Relaxed structures: P-3m1 NiTe2(0001) on P63/mmc BN(0001)

3 cells of NiTe2(0001) on 7 of BN(0001), with [1-100] along [5-4-10]; the film is strained by −0.7% and −0.7% in the plane and +1.1% along its normal. The learned potential PET-MAD placed the film on the substrate, for up to three pairs of terminations. DFT then relaxed up to 6 Å on each side of the interface, with the rest of the substrate held and the rest of the film rigid, and the same atoms of each slab alone.

The interface (42 B, 42 N, 9 Ni and 18 Te atoms), relaxed in r2SCAN+rVV10:
111
Lattice="-1.2511 6.5011 0 -5.0046 -4.3341 0 0 0 48" pbc="T T F"
B -4.988 -2.889 7.247
N -4.988 -1.444 7.246
N -2.486 -1.444 7.246
B -3.737 -0.722 7.247
B -1.234 -0.722 7.247
N -3.737 0.723 7.246
N -1.235 0.723 7.246
B -4.988 1.445 7.247
B -2.486 1.445 7.247
N -4.988 2.89 7.246
N -2.486 2.89 7.246
B -3.737 3.612 7.247
B -1.234 3.612 7.247
N -1.235 5.057 7.246
N -5.014 -2.898 10.569
B -5.014 -1.454 10.57
B -2.512 -1.454 10.57
N -3.763 -0.732 10.569
N -1.261 -0.731 10.569
B -3.763 0.713 10.57
B -1.261 0.713 10.57
N -5.014 1.436 10.569
N -2.512 1.436 10.569
B -5.014 2.88 10.57
B -2.512 2.88 10.57
N -3.763 3.603 10.569
N -1.261 3.603 10.569
B -1.261 5.047 10.57
B -5.005 -2.889 13.938
N -5.005 -1.445 13.938
N -2.502 -1.445 13.938
B -3.753 -0.722 13.938
B -1.251 -0.722 13.938
N -3.753 0.722 13.938
N -1.251 0.722 13.938
B -5.005 1.445 13.938
B -2.502 1.445 13.938
N -5.005 2.889 13.938
N -2.502 2.889 13.938
B -3.753 3.612 13.938
B -1.251 3.612 13.938
N -1.251 5.056 13.938
N -5.005 -2.889 17.174
B -5.005 -1.445 17.174
B -2.502 -1.445 17.174
N -3.753 -0.722 17.174
N -1.251 -0.722 17.174
B -3.753 0.722 17.174
B -1.251 0.722 17.174
N -5.005 1.445 17.174
N -2.502 1.445 17.174
B -5.005 2.889 17.174
B -2.502 2.889 17.174
N -3.753 3.612 17.174
N -1.251 3.612 17.174
B -1.251 5.056 17.174
B -5.013 -2.887 20.502
N -5.013 -1.442 20.501
N -2.511 -1.442 20.502
B -3.762 -0.72 20.501
B -1.259 -0.72 20.501
N -3.762 0.725 20.501
N -1.259 0.725 20.501
B -5.013 1.447 20.502
B -2.511 1.447 20.502
N -5.013 2.892 20.5
N -2.511 2.892 20.501
B -3.762 3.614 20.502
B -1.259 3.614 20.501
N -1.259 5.059 20.501
N -5.038 -2.876 23.772
B -5.038 -1.431 23.786
B -2.535 -1.432 23.81
N -3.786 -0.71 23.802
N -1.284 -0.709 23.812
B -3.786 0.735 23.806
B -1.284 0.736 23.791
N -5.037 1.458 23.807
N -2.535 1.458 23.791
B -5.038 2.903 23.797
B -2.535 2.903 23.798
N -3.787 3.625 23.811
N -1.284 3.626 23.788
B -1.284 5.07 23.804
Te -4.789 -3.023 27.403
Te -3.546 0.595 27.393
Te -2.297 4.211 27.39
Ni -5.212 -0.849 28.719
Ni -1.458 -0.129 28.723
Ni -3.954 2.761 28.724
Te -3.12 -1.576 30.017
Te -5.619 1.315 30.017
Te -1.863 2.036 30.018
Te -4.894 -2.979 32.708
Te -3.643 0.632 32.708
Te -2.392 4.244 32.708
Ni -5.311 -0.812 34.025
Ni -1.558 -0.09 34.025
Ni -4.06 2.799 34.025
Te -3.226 -1.535 35.341
Te -5.728 1.355 35.341
Te -1.975 2.077 35.341
Te -4.887 -2.981 38.093
Te -3.636 0.631 38.093
Te -2.385 4.243 38.093
Ni -5.303 -0.815 39.387
Ni -1.55 -0.093 39.387
Ni -4.052 2.796 39.387
Te -3.22 -1.536 40.729
Te -5.722 1.353 40.729
Te -1.969 2.075 40.729

The strained slab of P-3m1 NiTe2(0001) alone (9 Ni and 18 Te atoms), relaxed in r2SCAN+rVV10:
27
Lattice="-1.2511 6.5011 0 -5.0046 -4.3341 0 0 0 26.88" pbc="T T F"
Te -4.795 -3.009 6.777
Te -3.544 0.603 6.777
Te -2.293 4.215 6.777
Ni -5.207 -0.844 8.107
Ni -1.453 -0.122 8.107
Ni -3.955 2.768 8.107
Te -3.113 -1.569 9.405
Te -5.615 1.32 9.405
Te -1.861 2.042 9.405
Te -4.812 -2.996 12.125
Te -3.56 0.615 12.125
Te -2.309 4.227 12.125
Ni -5.229 -0.829 13.441
Ni -1.475 -0.107 13.441
Ni -3.978 2.782 13.441
Te -3.143 -1.552 14.758
Te -5.646 1.338 14.758
Te -1.892 2.06 14.758
Te -4.805 -2.998 17.509
Te -3.554 0.614 17.509
Te -2.303 4.226 17.509
Ni -5.221 -0.832 18.803
Ni -1.467 -0.11 18.803
Ni -3.97 2.779 18.803
Te -3.137 -1.554 20.146
Te -5.64 1.336 20.146
Te -1.886 2.058 20.146
